Relaxed surfaces of NdLiSi (P4/nmm)

Miller indices refer to the conventional cell with roughly a = 4.3 Å, c = 6.7 Å. A slab's termination, or an adsorbate's site, needn't be the most stable one. Unless it was free, the lattice is the bulk crystal's, which may come from another functional.

A (001) slab (4 Li, 4 Nd and 4 Si atoms), relaxed in RPBE:
12
Lattice="4.3619 0 0 0 4.3619 0 0 0 27.0181" pbc="T T F"
Nd 1.09 1.09 7.965
Si 3.271 3.271 8.45
Li 3.271 1.09 10.08
Li 1.09 3.271 10.08
Si 1.09 1.09 11.635
Nd 3.271 3.271 12.3
Nd 1.09 1.09 14.718
Si 3.271 3.271 15.383
Li 3.271 1.09 16.938
Li 1.09 3.271 16.938
Si 1.09 1.09 18.568
Nd 3.271 3.271 19.053

A (001) slab with H added as an adsorbate (1 H, 8 Li, 8 Nd and 8 Si atoms), relaxed in RPBE with the first 12 atoms held:
25
Lattice="4.3619 4.3619 0 -4.3619 4.3619 0 0 0 27.0181" pbc="T T F"
Nd 1.09 1.09 6.715
Nd 1.09 5.452 6.715
Si -1.09 3.271 7.2
Si 3.271 3.271 7.2
Li -1.09 1.09 8.83
Li -3.271 3.271 8.83
Li 1.09 3.271 8.83
Li -1.09 5.452 8.83
Si 1.09 1.09 10.385
Si 1.09 5.452 10.385
Nd -1.09 3.271 11.05
Nd 3.271 3.271 11.05
Nd -3.256 5.452 13.439
Nd 1.082 5.452 13.394
Si -1.084 3.26 14.167
Si 3.278 3.283 14.167
Li -1.042 5.452 15.597
Li 3.166 5.452 15.643
Li 1.077 3.302 15.652
Li 1.077 7.602 15.652
Si 1.014 1.09 17.229
Si 1.051 5.452 17.332
Nd 3.226 3.225 17.727
Nd -1.136 3.317 17.727
H -2.256 5.452 18.427

A (001) slab with H added as an adsorbate (1 H, 8 Li, 8 Nd and 8 Si atoms), relaxed in RPBE with the first 12 atoms held:
25
Lattice="4.3619 4.3619 0 -4.3619 4.3619 0 0 0 27.0181" pbc="T T F"
Nd 1.09 1.09 6.715
Nd 1.09 5.452 6.715
Si -1.09 3.271 7.2
Si 3.271 3.271 7.2
Li -1.09 1.09 8.83
Li -3.271 3.271 8.83
Li 1.09 3.271 8.83
Li -1.09 5.452 8.83
Si 1.09 1.09 10.385
Si 1.09 5.452 10.385
Nd -1.09 3.271 11.05
Nd 3.271 3.271 11.05
Nd 1.078 1.078 13.421
Nd 1.093 5.455 13.397
Si -1.088 3.274 14.164
Si 3.255 3.255 14.195
Li 3.227 5.478 15.637
Li 1.116 7.589 15.637
Li 1.076 3.346 15.661
Li -1.016 5.438 15.661
Si 1.118 1.118 17.179
Si 1.124 5.486 17.383
Nd 3.323 3.323 17.7
Nd -1.083 3.279 17.76
H 0.644 0.644 18.629

A (001) slab with H added as an adsorbate (1 H, 8 Li, 8 Nd and 8 Si atoms), relaxed in RPBE with the first 12 atoms held:
25
Lattice="4.3619 4.3619 0 -4.3619 4.3619 0 0 0 27.0181" pbc="T T F"
Nd 1.09 1.09 6.715
Nd 1.09 5.452 6.715
Si -1.09 3.271 7.2
Si 3.271 3.271 7.2
Li -1.09 1.09 8.83
Li -3.271 3.271 8.83
Li 1.09 3.271 8.83
Li -1.09 5.452 8.83
Si 1.09 1.09 10.385
Si 1.09 5.452 10.385
Nd -1.09 3.271 11.05
Nd 3.271 3.271 11.05
Nd 1.09 1.09 13.406
Nd 1.09 5.452 13.399
Si -1.09 3.271 14.184
Si 3.271 3.271 14.184
Li 1.09 3.33 15.658
Li -1.032 5.452 15.658
Li 3.213 5.452 15.658
Li 1.09 7.574 15.658
Si 1.09 1.09 17.161
Si 1.09 5.452 17.403
Nd -1.09 3.271 17.735
Nd 3.271 3.271 17.735
H 1.09 1.09 18.742

A (001) slab with CO added as an adsorbate (1 C, 8 Li, 8 Nd, 1 O and 8 Si atoms), relaxed in RPBE with the first 12 atoms held:
26
Lattice="4.3619 4.3619 0 -4.3619 4.3619 0 0 0 27.0181" pbc="T T F"
Nd 1.09 1.09 6.715
Nd 1.09 5.452 6.715
Si -1.09 3.271 7.2
Si 3.271 3.271 7.2
Li -1.09 1.09 8.83
Li -3.271 3.271 8.83
Li 1.09 3.271 8.83
Li -1.09 5.452 8.83
Si 1.09 1.09 10.385
Si 1.09 5.452 10.385
Nd -1.09 3.271 11.05
Nd 3.271 3.271 11.05
Nd -3.265 5.45 13.486
Nd 1.085 5.45 13.486
Si -1.09 3.266 14.119
Si 3.271 3.28 14.124
Li -1.09 1.1 15.71
Li 1.092 3.27 15.72
Li -1.09 5.461 15.708
Li 1.089 7.632 15.72
Si 1.082 1.086 17.307
Si 1.099 5.448 17.307
Nd -1.09 3.321 17.932
Nd -1.09 7.628 17.933
C -1.09 5.274 19.508
O -1.09 6.261 20.187

A (001) slab with CO added as an adsorbate (1 C, 8 Li, 8 Nd, 1 O and 8 Si atoms), relaxed in RPBE with the first 12 atoms held:
26
Lattice="4.3619 4.3619 0 -4.3619 4.3619 0 0 0 27.0181" pbc="T T F"
Nd 1.09 1.09 6.715
Nd 1.09 5.452 6.715
Si -1.09 3.271 7.2
Si 3.271 3.271 7.2
Li -1.09 1.09 8.83
Li -3.271 3.271 8.83
Li 1.09 3.271 8.83
Li -1.09 5.452 8.83
Si 1.09 1.09 10.385
Si 1.09 5.452 10.385
Nd -1.09 3.271 11.05
Nd 3.271 3.271 11.05
Nd 1.09 1.09 13.432
Nd 1.09 5.452 13.368
Si -1.09 3.271 14.181
Si 3.271 3.271 14.181
Li 1.09 3.37 15.647
Li -0.992 5.452 15.647
Li 3.173 5.452 15.647
Li 1.09 7.535 15.647
Si 1.09 1.09 17.199
Si 1.09 5.452 17.363
Nd -1.09 3.271 17.799
Nd 3.271 3.271 17.799
C 1.09 1.09 18.995
O 1.09 1.09 20.21
